Relaxed structures: Au(001) on TaN-ended Ta2N(11−21) (ε-Fe2N structure)

The metal film is strained to fit the substrate, and the learned potential PET-MAD placed it. DFT then relaxed the substrate's upper half and the film's two nearest planes, with the rest of the film rigid.

The substrate's slab alone (24 N and 48 Ta atoms), relaxed in r2SCAN+rVV10:
72
Lattice="5.7922 7.0747 0 -8.6411 7.0747 0 0 0 27.5953" pbc="T T F"
N -0.984 2.823 5.509
N -4.52 5.732 5.5
N 2.696 5.732 5.5
N -2.408 9.898 5.509
N -8.105 6.657 6.272
N -0.888 6.657 6.272
Ta -5.987 6.898 6.319
Ta 1.23 6.898 6.319
N -6.213 9.068 6.25
N 1.003 9.068 6.25
Ta -2.623 2.221 6.433
Ta -0.627 4.531 6.443
Ta -4.047 9.295 6.433
Ta -2.051 11.605 6.443
Ta 0.334 1.699 6.528
Ta -1.09 8.774 6.528
Ta -4.964 4.109 6.603
Ta 2.252 4.109 6.603
Ta -3.001 6.407 6.634
Ta 4.216 6.407 6.634
N -4.47 7.588 7.636
N 2.747 7.588 7.636
Ta -2.651 4.19 8.512
Ta -4.075 11.264 8.512
Ta -7.961 6.535 8.568
Ta -0.744 6.535 8.568
Ta -6.012 8.873 8.577
Ta 1.205 8.873 8.577
N -4.78 3.913 8.749
N 2.437 3.913 8.749
Ta -1.609 1.317 8.951
Ta 0.323 3.675 8.95
Ta -4.964 6.033 8.95
Ta 2.253 6.033 8.95
Ta -3.033 8.392 8.951
Ta -1.102 10.75 8.95
N -1.153 4.922 9.908
N -6.454 7.276 9.928
N 0.763 7.276 9.928
N -2.577 11.997 9.908
Ta 0.675 1.395 10.906
Ta 2.633 3.751 10.879
Ta -2.673 6.091 10.891
Ta 4.543 6.091 10.891
Ta -0.75 8.47 10.906
Ta 1.209 10.826 10.879
N -2.852 8.239 11.14
N 4.365 8.239 11.14
Ta -1.585 3.309 11.243
Ta -3.009 10.384 11.243
Ta -6.898 5.657 11.28
Ta 0.319 5.657 11.28
Ta -4.96 8.012 11.299
Ta 2.257 8.012 11.299
N -6.503 9.257 12.267
N 0.714 9.257 12.267
Ta -1.211 1.037 13.228
Ta 0.633 3.441 13.152
Ta -4.637 5.772 13.17
Ta 2.58 5.772 13.17
Ta -2.635 8.112 13.228
Ta -0.792 10.515 13.152
Ta -3.519 3.02 13.405
Ta -1.685 5.314 13.442
Ta -7.032 7.608 13.445
Ta 0.184 7.608 13.445
Ta -4.943 10.094 13.405
Ta -3.109 12.389 13.442
N -1.446 3.152 13.603
N 0.453 5.519 13.586
N -2.87 10.227 13.603
N -0.971 12.593 13.586

The strained film alone (48 Au atoms), relaxed in r2SCAN+rVV10:
48
Lattice="5.7922 7.0747 0 -8.6411 7.0747 0 0 0 27.5953" pbc="T T F"
Au 1.483 2.478 15.986
Au -0.678 4.246 15.986
Au 3.413 4.836 15.986
Au -2.838 6.015 15.986
Au 1.253 6.604 15.986
Au 5.344 7.194 15.986
Au -4.998 7.784 15.986
Au -0.907 8.373 15.986
Au 3.184 8.963 15.986
Au -3.067 10.142 15.986
Au 1.024 10.731 15.986
Au -1.137 12.5 15.986
Au -0.561 2.184 17.982
Au -2.722 3.953 17.982
Au 1.369 4.542 17.982
Au -4.882 5.722 17.982
Au -0.791 6.311 17.982
Au 3.3 6.901 17.982
Au -7.042 7.49 17.982
Au -2.951 8.08 17.982
Au 1.14 8.669 17.982
Au -5.111 9.848 17.982
Au -1.02 10.438 17.982
Au -3.181 12.207 17.982
Au 1.488 2.483 19.992
Au -0.672 4.252 19.992
Au 3.419 4.842 19.992
Au -2.832 6.021 19.992
Au 1.259 6.61 19.992
Au 5.35 7.2 19.992
Au -4.993 7.789 19.992
Au -0.902 8.379 19.992
Au 3.189 8.968 19.992
Au -3.062 10.148 19.992
Au 1.029 10.737 19.992
Au -1.131 12.506 19.992
Au -0.557 2.189 22.042
Au -2.718 3.957 22.042
Au 1.374 4.547 22.042
Au -4.878 5.726 22.042
Au -0.787 6.316 22.042
Au 3.304 6.905 22.042
Au -7.038 7.495 22.042
Au -2.947 8.084 22.042
Au 1.144 8.674 22.042
Au -5.107 9.853 22.042
Au -1.016 10.442 22.042
Au -3.177 12.211 22.042
